Relaxed structures: P63/mmc Zr(10-11) on I4/mmm Ba2PbO4(001)

3 cells of Zr(10-11) on 3 of Ba2PbO4(001), with [2-1-1-3] along [1-10]; the film is strained by +1.8% and −3.7% in the plane and +0.9% along its normal. The learned potential PET-MAD placed the film on the substrate, for up to three pairs of terminations. DFT then relaxed up to 6 Å on each side of the interface, with the rest of the substrate held and the rest of the film rigid, and the same atoms of each slab alone.

The interface (Ba18O36Pb9Zr30), relaxed in r2SCAN+rVV10:
93
Lattice="4.3103 4.3103 0 -8.6206 4.3103 0 0 0 44.8" pbc="T T F"
O -0.006 0.004 7.031
O -4.316 4.314 7.031
O -0.006 4.314 7.031
Ba -2.156 2.153 7.249
Ba -6.466 6.463 7.249
Ba -2.156 6.463 7.249
O -0.011 2.157 9.148
O -4.321 6.467 9.148
O -0.011 6.467 9.148
Pb -0.002 0.002 9.158
O -6.468 4.306 9.15
Pb -4.312 4.312 9.158
O -2.158 4.306 9.15
Pb -0.002 4.312 9.158
O 2.152 4.306 9.15
Ba -2.162 2.151 11.081
Ba 2.148 2.151 11.081
Ba -2.162 6.462 11.081
O -0.002 0.007 11.315
O -4.312 4.317 11.315
O -0.002 4.317 11.315
O -2.155 2.155 13.614
O 2.155 2.155 13.614
O -2.155 6.465 13.614
Ba 0 0 13.858
Ba -4.31 4.31 13.858
Ba 0 4.31 13.858
O -4.31 2.155 15.775
Pb -2.155 2.155 15.775
O 0 2.155 15.775
Pb 2.155 2.155 15.775
O -6.466 4.31 15.775
O -2.155 4.31 15.775
O 2.155 4.31 15.775
O -4.31 6.465 15.775
Pb -2.155 6.465 15.775
Ba 0 0 17.692
Ba -4.31 4.31 17.692
Ba 0 4.31 17.692
O -2.155 2.155 17.936
O 2.155 2.155 17.936
O -2.155 6.465 17.936
O -4.248 4.372 20.179
O 0.073 4.299 20.304
O 4.012 4.455 20.299
Ba 2.255 2.408 20.358
Ba -2.4 2.095 20.482
Ba -2.233 6.131 20.463
Pb -4.706 4.28 22.312
Pb 0.082 0.236 22.443
Pb -0.049 4.073 22.517
O -2.55 4.114 22.601
O -0.331 6.208 22.634
O -4.297 6.675 22.574
O 2.258 4.625 22.889
Ba -2.369 6.236 24.335
Ba -2.574 2.328 24.533
Ba -6.161 6.675 24.741
O -5.557 4.221 25.237
O -1.002 4.326 25.403
O -3.674 7.412 26.703
O 1.825 4.038 26.781
O -4.082 2.388 26.858
Zr -5.959 3.716 27.093
Zr -0.145 4.669 27.084
Zr -0.612 0.362 27.78
Zr 1.692 2.243 28.125
Zr -4.005 6.008 28.228
Zr -2.778 3.143 28.252
Zr -1.663 5.649 30.105
Zr -0.308 2.661 30.171
Zr -7.263 4.378 30.219
Zr -4.317 4.048 30.584
Zr 1.408 5.428 30.602
Zr -5.654 7.112 30.672
Zr -0.615 0.719 32.679
Zr -2.052 3.592 32.679
Zr -3.489 6.466 32.679
Zr 1.016 3.451 33.077
Zr -6.168 4.888 33.077
Zr -0.421 6.324 33.077
Zr -2.467 1.543 35.128
Zr -3.904 4.416 35.128
Zr -5.341 7.29 35.128
Zr 0.665 1.232 35.632
Zr -0.772 4.105 35.632
Zr -2.209 6.979 35.632
Zr -4.17 2.36 37.527
Zr 1.577 3.796 37.527
Zr -5.607 5.233 37.527
Zr -1.112 2.028 37.909
Zr -2.549 4.901 37.909
Zr -3.986 7.775 37.909

The strained slab of P63/mmc Zr(10-11) alone (Zr30), relaxed in r2SCAN+rVV10:
30
Lattice="4.3103 4.3103 0 -8.6206 4.3103 0 0 0 24" pbc="T T F"
Zr 1.244 2.143 6.935
Zr -5.943 3.578 6.933
Zr -0.194 5.015 6.934
Zr -2.858 3.284 7.336
Zr 2.891 4.723 7.332
Zr -4.293 6.161 7.337
Zr -0.541 2.984 9.284
Zr -7.724 4.421 9.282
Zr -1.976 5.858 9.282
Zr 2.57 2.74 9.711
Zr -4.613 4.177 9.71
Zr 1.134 5.613 9.71
Zr -0.96 0.822 11.803
Zr -2.397 3.695 11.803
Zr -3.834 6.569 11.803
Zr 0.671 3.554 12.201
Zr -6.513 4.991 12.201
Zr -0.766 6.427 12.201
Zr -2.812 1.646 14.252
Zr 2.935 3.083 14.252
Zr -4.249 4.52 14.252
Zr 0.319 1.335 14.755
Zr -1.117 4.208 14.755
Zr -2.554 7.082 14.755
Zr -4.515 2.463 16.651
Zr 1.232 3.9 16.651
Zr -5.952 5.337 16.651
Zr -1.457 2.131 17.032
Zr -2.894 5.005 17.032
Zr -4.331 7.878 17.032
